Relaxed crystal structures

RuIn15Ga16Sb32 (C2), relaxed in r2SCAN+rVV10:
{"group": "C2", "cell": {"a": 12.704, "b": 25.06, "c": 14.038, "beta": 116.76}, "sites": [["Ru", "2a", 0, 0, 0], ["In", "2a", 0, 0.2522, 0], ["In", "2a", 0, 0.5017, 0], ["In", "2a", 0, 0.7507, 0], ["In", "4c", 0.1214, 0.124, 0.2447], ["In", "4c", 0.1243, 0.3764, 0.2505], ["In", "4c", 0.124, 0.8794, 0.2445], ["In", "4c", 0.1268, 0.6269, 0.2504], ["In", "4c", 0.2497, 0.0018, 0.5013], ["In", "4c", 0.2495, 0.2517, 0.5], ["Ga", "2b", 0, 0.1264, 0.5], ["Ga", "2b", 0, 0.3766, 0.5], ["Ga", "2b", 0, 0.6269, 0.5], ["Ga", "2b", 0, 0.8768, 0.5], ["Ga", "4c", 0.124, 0.0012, 0.7541], ["Ga", "4c", 0.125, 0.2515, 0.7503], ["Ga", "4c", 0.1245, 0.752, 0.7499], ["Ga", "4c", 0.1262, 0.5019, 0.7509], ["Ga", "4c", 0.2481, 0.1252, 0.0013], ["Ga", "4c", 0.2482, 0.8779, 0.9999], ["Sb", "4c", 0.0534, 0.1881, 0.3731], ["Sb", "4c", 0.0528, 0.4393, 0.3746], ["Sb", "4c", 0.0541, 0.6893, 0.3748], ["Sb", "4c", 0.054, 0.9392, 0.3744], ["Sb", "4c", 0.0692, 0.0578, 0.8894], ["Sb", "4c", 0.0699, 0.5646, 0.8739], ["Sb", "4c", 0.0704, 0.8145, 0.8753], ["Sb", "4c", 0.0729, 0.3148, 0.8753], ["Sb", "4c", 0.1772, 0.0638, 0.6273], ["Sb", "4c", 0.1793, 0.5643, 0.6247], ["Sb", "4c", 0.1788, 0.8143, 0.6248], ["Sb", "4c", 0.1802, 0.3152, 0.6273], ["Sb", "4c", 0.1853, 0.946, 0.1136], ["Sb", "4c", 0.1961, 0.1894, 0.1255], ["Sb", "4c", 0.1956, 0.4389, 0.1254], ["Sb", "4c", 0.1981, 0.6883, 0.1242]]}

RhIn15Ga16Sb32 (C2), relaxed in r2SCAN+rVV10:
{"group": "C2", "cell": {"a": 12.728, "b": 24.964, "c": 14.004, "beta": 116.49}, "sites": [["Rh", "2a", 0, 0, 0], ["In", "2a", 0, 0.259, 0], ["In", "2a", 0, 0.5093, 0], ["In", "2a", 0, 0.757, 0], ["In", "4c", 0.1206, 0.13, 0.2426], ["In", "4c", 0.1251, 0.3834, 0.2505], ["In", "4c", 0.1246, 0.8878, 0.2424], ["In", "4c", 0.1281, 0.6344, 0.2503], ["In", "4c", 0.246, 0.0094, 0.5], ["In", "4c", 0.2491, 0.2588, 0.4997], ["Ga", "2b", 0, 0.1334, 0.5], ["Ga", "2b", 0, 0.3831, 0.5], ["Ga", "2b", 0, 0.6352, 0.5], ["Ga", "2b", 0, 0.884, 0.5], ["Ga", "4c", 0.1172, 0.5093, 0.7442], ["Ga", "4c", 0.124, 0.008, 0.7575], ["Ga", "4c", 0.1245, 0.2581, 0.7504], ["Ga", "4c", 0.1239, 0.7601, 0.7512], ["Ga", "4c", 0.2463, 0.1309, 0.0025], ["Ga", "4c", 0.2499, 0.8858, 0.003], ["Sb", "4c", 0.0525, 0.9465, 0.3729], ["Sb", "4c", 0.0539, 0.1948, 0.3725], ["Sb", "4c", 0.0541, 0.6973, 0.3738], ["Sb", "4c", 0.0585, 0.4462, 0.3786], ["Sb", "4c", 0.067, 0.0631, 0.8945], ["Sb", "4c", 0.0683, 0.5722, 0.8722], ["Sb", "4c", 0.0704, 0.823, 0.8774], ["Sb", "4c", 0.072, 0.3221, 0.8747], ["Sb", "4c", 0.1761, 0.0711, 0.6292], ["Sb", "4c", 0.1783, 0.8216, 0.6248], ["Sb", "4c", 0.1786, 0.5722, 0.6234], ["Sb", "4c", 0.1806, 0.3224, 0.6284], ["Sb", "4c", 0.1948, 0.4461, 0.1241], ["Sb", "4c", 0.1959, 0.9563, 0.1198], ["Sb", "4c", 0.1967, 0.197, 0.1261], ["Sb", "4c", 0.1996, 0.695, 0.1229]]}

InGaSb2 (P-4m2), relaxed in r2SCANh:
{"group": "P-4m2", "cell": {"a": 4.463, "c": 6.356}, "sites": [["In", "1a", 0, 0, 0], ["Ga", "1c", 0.5, 0.5, 0.5], ["Sb", "2g", 0, 0.5, 0.267]]}

WIn16Ga15Sb32 (I-4m2), relaxed in r2SCAN+rVV10:
{"group": "I-4m2", "cell": {"a": 17.84, "c": 12.673}, "sites": [["W", "2a", 0, 0, 0], ["In", "8h", 0.125, 0.625, 0.25], ["In", "8h", 0.3753, 0.8753, 0.25], ["In", "16j", 0.125, 0.126, 0.2502], ["Ga", "2b", 0, 0, 0.5], ["Ga", "4f", 0, 0.5, 0.0005], ["Ga", "8g", 0.2501, 0.2501, 0], ["Ga", "8i", 0.2501, 0, 0.0017], ["Ga", "8i", 0.2499, 0, 0.4996], ["Sb", "8i", 0.123, 0, 0.1155], ["Sb", "8i", 0.1251, 0, 0.6162], ["Sb", "8i", 0.3748, 0, 0.6163], ["Sb", "8i", 0.3755, 0, 0.116], ["Sb", "16j", 0.1249, 0.2504, 0.1155], ["Sb", "16j", 0.1249, 0.2502, 0.6166]]}

PtIn16Ga15Sb32 (I-4m2), relaxed in r2SCAN+rVV10:
{"group": "I-4m2", "cell": {"a": 17.871, "c": 12.578}, "sites": [["Pt", "2a", 0, 0, 0], ["In", "8h", 0.1255, 0.6255, 0.25], ["In", "8h", 0.3748, 0.8748, 0.25], ["In", "16j", 0.1222, 0.1246, 0.2438], ["Ga", "2b", 0, 0, 0.5], ["Ga", "4f", 0, 0.5, 0.5004], ["Ga", "8g", 0.251, 0.251, 0], ["Ga", "8i", 0.2488, 0, 0.499], ["Ga", "8i", 0.2541, 0, 0.0001], ["Sb", "8i", 0.1239, 0, 0.3801], ["Sb", "8i", 0.1253, 0, 0.8975], ["Sb", "8i", 0.3747, 0, 0.3837], ["Sb", "8i", 0.3768, 0, 0.8826], ["Sb", "16j", 0.1242, 0.2485, 0.3824], ["Sb", "16j", 0.1253, 0.2506, 0.8844]]}

IrIn16Ga15Sb32 (Imm2), relaxed in r2SCAN+rVV10:
{"group": "Imm2", "cell": {"a": 17.773, "b": 17.912, "c": 12.609}, "sites": [["Ir", "2a", 0, 0, 0], ["In", "8e", 0.1224, 0.1251, 0.2313], ["In", "8e", 0.1234, 0.1231, 0.7413], ["In", "8e", 0.1256, 0.3754, 0.7351], ["In", "8e", 0.1261, 0.3755, 0.2361], ["Ga", "2a", 0, 0, 0.4858], ["Ga", "2b", 0, 0.5, 0.4857], ["Ga", "2b", 0, 0.5, 0.9851], ["Ga", "4c", 0.2485, 0, 0.4848], ["Ga", "4c", 0.2477, 0, 0.9864], ["Ga", "4d", 0, 0.2499, 0.4857], ["Ga", "4d", 0, 0.2565, 0.9857], ["Ga", "8e", 0.2492, 0.2487, 0.4857], ["Sb", "4c", 0.1159, 0, 0.8808], ["Sb", "4c", 0.1237, 0, 0.3654], ["Sb", "4c", 0.3734, 0, 0.8699], ["Sb", "4c", 0.3744, 0, 0.3692], ["Sb", "4d", 0, 0.125, 0.6029], ["Sb", "4d", 0, 0.1278, 0.0879], ["Sb", "4d", 0, 0.3751, 0.6014], ["Sb", "4d", 0, 0.3781, 0.1039], ["Sb", "8e", 0.1243, 0.2494, 0.3675], ["Sb", "8e", 0.1252, 0.2513, 0.8695], ["Sb", "8e", 0.2479, 0.1239, 0.6032], ["Sb", "8e", 0.2496, 0.1255, 0.1005]]}

AuIn15Ga16Sb32 (I-4m2), relaxed in r2SCAN+rVV10:
{"group": "I-4m2", "cell": {"a": 17.737, "c": 12.731}, "sites": [["Au", "2a", 0, 0, 0], ["In", "2b", 0, 0, 0.5], ["In", "4f", 0, 0.5, 0.0001], ["In", "8g", 0.2495, 0.2495, 0], ["In", "8i", 0.2458, 0, 0.0018], ["In", "8i", 0.2501, 0, 0.4996], ["Ga", "8h", 0.1254, 0.6254, 0.25], ["Ga", "8h", 0.375, 0.875, 0.25], ["Ga", "16j", 0.1231, 0.125, 0.7508], ["Sb", "8i", 0.1173, 0, 0.1303], ["Sb", "8i", 0.1252, 0, 0.6338], ["Sb", "8i", 0.3739, 0, 0.1334], ["Sb", "8i", 0.3749, 0, 0.634], ["Sb", "16j", 0.1244, 0.2491, 0.1339], ["Sb", "16j", 0.1251, 0.25, 0.6337]]}

AgIn16Ga15Sb32 (I-4m2), relaxed in r2SCAN+rVV10:
{"group": "I-4m2", "cell": {"a": 17.845, "c": 12.665}, "sites": [["Ag", "2a", 0, 0, 0], ["In", "8h", 0.1252, 0.6252, 0.25], ["In", "8h", 0.3744, 0.8744, 0.25], ["In", "16j", 0.123, 0.1262, 0.249], ["Ga", "2b", 0, 0, 0.5], ["Ga", "4f", 0, 0.5, 0.5006], ["Ga", "8g", 0.249, 0.249, 0], ["Ga", "8i", 0.2496, 0, 0.4991], ["Ga", "8i", 0.2518, 0, 0.9975], ["Sb", "8i", 0.1244, 0, 0.3819], ["Sb", "8i", 0.1276, 0, 0.8861], ["Sb", "8i", 0.375, 0, 0.383], ["Sb", "8i", 0.3766, 0, 0.8835], ["Sb", "16j", 0.1242, 0.2494, 0.8835], ["Sb", "16j", 0.1255, 0.2503, 0.3849]]}
